Relaxed crystal structures

Ti2ReAl3 (P63/mmc), relaxed in r2SCAN:
{"group": "P6_3/mmc", "cell": {"a": 5.079, "c": 8.452}, "sites": [["Ti", "4f", "1/3", "2/3", 0.0491], ["Re", "2a", 0, 0, 0], ["Al", "6h", 0.8328, 0.6656, 0.25]]}

TiPd2Al3 (P-3m1), relaxed in r2SCAN:
{"group": "P-3m1", "cell": {"a": 4.342, "c": 5.523}, "sites": [["Ti", "1b", 0, 0, 0.5], ["Pd", "2d", "1/3", "2/3", 0.2152], ["Al", "1a", 0, 0, 0], ["Al", "2d", "1/3", "2/3", 0.7224]]}
